Relaxed structures: Fm-3m Na2Te(111) on Fm-3m BaS(100)

7 cells of Na2Te(111) on 8 of BaS(100), with [1-21] along [011]; the film is strained by +2.1% and +1.1% in the plane and −0.9% along its normal. The learned potential PET-MAD placed the film on the substrate, for up to three pairs of terminations. DFT then relaxed up to 6 Å on each side of the interface, with the rest of the substrate held and the rest of the film rigid, and the same atoms of each slab alone.

The interface (48 Ba, 70 Na, 48 S and 35 Te atoms), relaxed in r2SCAN+rVV10:
201
Lattice="-9.034 0 0 -4.517 -18.068 0 0 0 50.4" pbc="T T F"
S -13.549 -18.066 6.779
S -9.032 -18.066 6.779
Ba -11.289 -15.809 6.773
Ba -6.772 -15.809 6.773
S -9.032 -13.549 6.779
S -4.515 -13.549 6.779
Ba -11.289 -11.292 6.773
Ba -6.772 -11.292 6.773
S -9.032 -9.032 6.779
S -4.515 -9.032 6.779
Ba -6.772 -6.775 6.773
Ba -2.255 -6.775 6.773
S -9.032 -4.515 6.779
S -4.515 -4.515 6.779
Ba -6.772 -2.258 6.773
Ba -2.255 -2.258 6.773
Ba -13.547 -18.064 9.913
Ba -9.03 -18.064 9.913
S -11.291 -15.804 9.905
S -6.774 -15.804 9.905
Ba -9.03 -13.547 9.913
Ba -4.513 -13.547 9.913
S -11.291 -11.287 9.905
S -6.774 -11.287 9.905
Ba -9.03 -9.03 9.913
Ba -4.513 -9.03 9.913
S -6.774 -6.77 9.905
S -2.257 -6.77 9.905
Ba -9.03 -4.513 9.913
Ba -4.513 -4.513 9.913
S -6.774 -2.253 9.905
S -2.257 -2.253 9.905
Ba -11.293 -15.81 13.122
Ba -6.776 -15.81 13.122
S -9.034 -13.551 13.122
S -4.517 -13.551 13.122
Ba -11.293 -11.293 13.122
Ba -6.775 -11.293 13.122
S -9.034 -9.034 13.122
S -4.517 -9.034 13.122
Ba -6.776 -6.776 13.122
Ba -2.259 -6.776 13.122
S -9.034 -4.517 13.122
S -4.517 -4.517 13.122
Ba -6.775 -2.259 13.122
Ba -2.259 -2.259 13.122
S -4.517 0 13.122
S 0 0 13.122
S -11.293 -15.81 16.316
S -6.776 -15.81 16.316
Ba -9.034 -13.551 16.316
Ba -4.517 -13.551 16.316
S -11.293 -11.293 16.316
S -6.775 -11.293 16.316
Ba -9.034 -9.034 16.316
Ba -4.517 -9.034 16.316
S -6.776 -6.776 16.316
S -2.259 -6.776 16.316
Ba -9.034 -4.517 16.316
Ba -4.517 -4.517 16.316
S -6.775 -2.259 16.316
S -2.259 -2.259 16.316
Ba -4.517 0 16.316
Ba 0 0 16.316
S -4.524 -18.059 19.488
Ba -11.291 -15.821 19.528
Ba -6.764 -15.804 19.494
S -4.511 -13.546 19.538
Ba -11.286 -11.299 19.528
Ba -6.769 -11.288 19.527
S -9.028 -9.041 19.54
Ba -6.774 -6.766 19.529
Ba -2.248 -6.782 19.497
S -9.04 -4.528 19.49
S -4.499 -4.513 19.534
Ba -6.781 -2.259 19.487
Ba -2.238 -2.26 19.463
S -4.498 -0.004 19.532
S -9.03 -13.56 19.557
S -4.513 -9.026 19.557
S -6.749 -15.796 22.645
S -2.234 -6.793 22.649
S -6.804 -2.255 22.577
S -2.217 -2.26 22.604
Ba -4.473 -0.076 22.648
S -11.289 -15.923 22.704
Ba -9.009 -13.644 22.718
Ba -4.51 -13.528 22.708
S -11.273 -11.365 22.695
S -6.755 -11.226 22.693
Ba -9.027 -9.065 22.71
Ba -4.493 -8.947 22.719
S -6.772 -6.664 22.705
Ba -9.04 -4.505 22.653
Ba -4.476 -4.437 22.654
Ba -0.006 -0.013 22.652
Na -11.086 -17.419 25.331
Na -6.579 -5.249 25.318
Na -1.954 -2.275 25.349
Na -6.497 -15.364 25.367
Na -11.056 -12.27 25.36
Na -6.537 -10.354 25.363
Na -1.982 -7.257 25.368
Te -4.915 -2.284 26.19
Te -4.916 -17.808 26.331
Te -9.421 -15.027 26.304
Te -4.913 -12.733 26.335
Te -9.43 -9.894 26.335
Te -4.904 -7.611 26.309
Te -9.434 -4.819 26.331
Na -7.961 -17.777 27.34
Na -3.448 -4.857 27.339
Na -7.851 -2.284 27.255
Na -12.416 -15.168 27.361
Na -7.923 -12.585 27.379
Na -3.404 -10.051 27.38
Na -7.902 -7.463 27.369
Na -4.89 -17.785 29.439
Na -9.402 -15.171 29.428
Na -4.884 -7.462 29.431
Na -9.408 -4.845 29.439
Na -4.892 -2.282 29.37
Na -4.892 -12.626 29.452
Na -9.409 -10.007 29.452
Te -7.894 -17.769 30.469
Te -12.411 -15.188 30.469
Te -7.894 -12.607 30.469
Te -3.377 -10.025 30.469
Te -7.894 -7.444 30.469
Te -3.377 -4.863 30.469
Te -7.894 -2.282 30.469
Na -10.902 -17.768 31.486
Na -6.385 -15.187 31.486
Na -10.902 -12.606 31.486
Na -6.385 -10.024 31.486
Na -1.868 -7.443 31.486
Na -6.385 -4.862 31.486
Na -1.868 -2.281 31.486
Na -7.895 -17.77 33.586
Na -12.412 -15.188 33.586
Na -7.895 -12.607 33.586
Na -3.378 -10.026 33.586
Na -7.895 -7.445 33.586
Na -3.378 -4.864 33.586
Na -7.895 -2.283 33.586
Te -10.905 -17.769 34.602
Te -6.388 -15.188 34.602
Te -10.905 -12.607 34.602
Te -6.388 -10.025 34.602
Te -1.871 -7.444 34.602
Te -6.388 -4.863 34.602
Te -1.871 -2.282 34.602
Na -4.879 -17.768 35.62
Na -9.396 -15.187 35.62
Na -4.879 -12.606 35.62
Na -9.396 -10.024 35.62
Na -4.879 -7.443 35.62
Na -9.396 -4.862 35.62
Na -4.879 -2.281 35.62
Na -10.906 -17.77 37.72
Na -6.389 -15.188 37.72
Na -10.906 -12.607 37.72
Na -6.389 -10.026 37.72
Na -1.872 -7.445 37.72
Na -6.389 -4.864 37.72
Na -1.872 -2.283 37.72
Te -4.883 -17.769 38.736
Te -9.4 -15.188 38.736
Te -4.883 -12.607 38.736
Te -9.4 -10.025 38.736
Te -4.883 -7.444 38.736
Te -9.4 -4.863 38.736
Te -4.883 -2.282 38.736
Na -7.891 -17.771 39.757
Na -12.408 -15.19 39.757
Na -7.891 -12.609 39.757
Na -3.374 -10.027 39.757
Na -7.891 -7.446 39.757
Na -3.374 -4.865 39.757
Na -7.891 -2.284 39.757
Na -4.878 -17.767 41.835
Na -9.395 -15.185 41.835
Na -4.878 -12.604 41.835
Na -9.395 -10.023 41.835
Na -4.878 -7.442 41.835
Na -9.395 -4.861 41.835
Na -4.878 -2.28 41.835
Te -7.891 -17.767 42.899
Te -12.408 -15.186 42.899
Te -7.891 -12.605 42.899
Te -3.374 -10.024 42.899
Te -7.891 -7.442 42.899
Te -3.374 -4.861 42.899
Te -7.891 -2.28 42.899
Na -10.899 -17.766 43.696
Na -6.382 -15.185 43.696
Na -10.899 -12.603 43.696
Na -6.382 -10.022 43.696
Na -1.865 -7.441 43.696
Na -6.382 -4.86 43.696
Na -1.865 -2.279 43.696

The strained slab of Fm-3m Na2Te(111) alone (70 Na and 35 Te atoms), relaxed in r2SCAN+rVV10:
105
Lattice="-9.034 0 0 -4.517 -18.068 0 0 0 32" pbc="T T F"
Na -10.896 -17.765 6.903
Na -6.376 -15.188 6.918
Na -10.897 -12.606 6.909
Na -6.378 -10.023 6.919
Na -1.863 -7.445 6.907
Na -6.379 -4.86 6.905
Na -1.857 -2.28 6.912
Te -4.862 -17.768 7.712
Te -9.382 -15.186 7.711
Te -4.863 -12.606 7.713
Te -9.383 -10.023 7.709
Te -4.867 -7.443 7.71
Te -9.382 -4.862 7.711
Te -4.866 -2.28 7.708
Na -7.876 -17.773 8.762
Na -12.39 -15.191 8.769
Na -7.878 -12.607 8.768
Na -3.36 -10.027 8.768
Na -7.872 -7.443 8.765
Na -3.361 -4.866 8.767
Na -7.869 -2.285 8.768
Na -4.879 -17.774 10.85
Na -9.393 -10.024 10.849
Na -4.876 -2.283 10.849
Na -9.393 -15.188 10.855
Na -4.875 -12.609 10.853
Na -4.878 -7.446 10.852
Na -9.392 -4.868 10.851
Te -7.882 -17.768 11.87
Te -12.399 -15.187 11.87
Te -7.882 -12.606 11.87
Te -3.365 -10.025 11.87
Te -7.882 -7.444 11.87
Te -3.365 -4.862 11.87
Te -7.882 -2.281 11.87
Na -10.889 -17.767 12.887
Na -6.372 -15.186 12.887
Na -10.889 -12.605 12.887
Na -6.372 -10.024 12.887
Na -10.889 -7.443 12.887
Na -6.372 -4.862 12.887
Na -1.855 -2.28 12.887
Na -7.883 -17.769 14.987
Na -12.399 -15.188 14.987
Na -7.883 -12.607 14.987
Na -3.365 -10.026 14.987
Na -7.883 -7.444 14.987
Na -3.365 -4.863 14.987
Na -7.883 -2.282 14.987
Te -10.893 -17.768 16.003
Te -6.376 -15.187 16.003
Te -10.893 -12.606 16.003
Te -6.376 -10.025 16.003
Te -10.893 -7.444 16.003
Te -6.376 -4.862 16.003
Te -1.859 -2.281 16.003
Na -4.867 -17.767 17.021
Na -9.384 -15.186 17.021
Na -4.867 -12.605 17.021
Na -9.384 -10.024 17.021
Na -4.867 -7.443 17.021
Na -9.384 -4.862 17.021
Na -4.867 -2.28 17.021
Na -10.894 -17.769 19.121
Na -6.377 -15.188 19.121
Na -10.894 -12.607 19.121
Na -6.377 -10.026 19.121
Na -10.894 -7.444 19.121
Na -6.377 -4.863 19.121
Na -1.86 -2.282 19.121
Te -4.87 -17.768 20.137
Te -9.387 -15.187 20.137
Te -4.87 -12.606 20.137
Te -9.387 -10.025 20.137
Te -4.87 -7.444 20.137
Te -9.387 -4.862 20.137
Te -4.87 -2.281 20.137
Na -7.879 -17.77 21.158
Na -12.396 -15.189 21.158
Na -7.879 -12.608 21.158
Na -3.362 -10.027 21.158
Na -7.879 -7.446 21.158
Na -3.362 -4.865 21.158
Na -7.879 -2.284 21.158
Na -4.866 -17.766 23.236
Na -9.383 -15.185 23.236
Na -4.866 -12.604 23.236
Na -9.383 -10.023 23.236
Na -4.866 -7.442 23.236
Na -9.383 -4.86 23.236
Na -4.866 -2.279 23.236
Te -7.878 -17.766 24.3
Te -12.395 -15.185 24.3
Te -7.878 -12.604 24.3
Te -3.361 -10.023 24.3
Te -7.878 -7.442 24.3
Te -3.361 -4.861 24.3
Te -7.878 -2.28 24.3
Na -10.886 -17.765 25.097
Na -6.369 -15.184 25.097
Na -10.886 -12.603 25.097
Na -6.369 -10.022 25.097
Na -10.886 -7.441 25.097
Na -6.369 -4.859 25.097
Na -1.852 -2.278 25.097
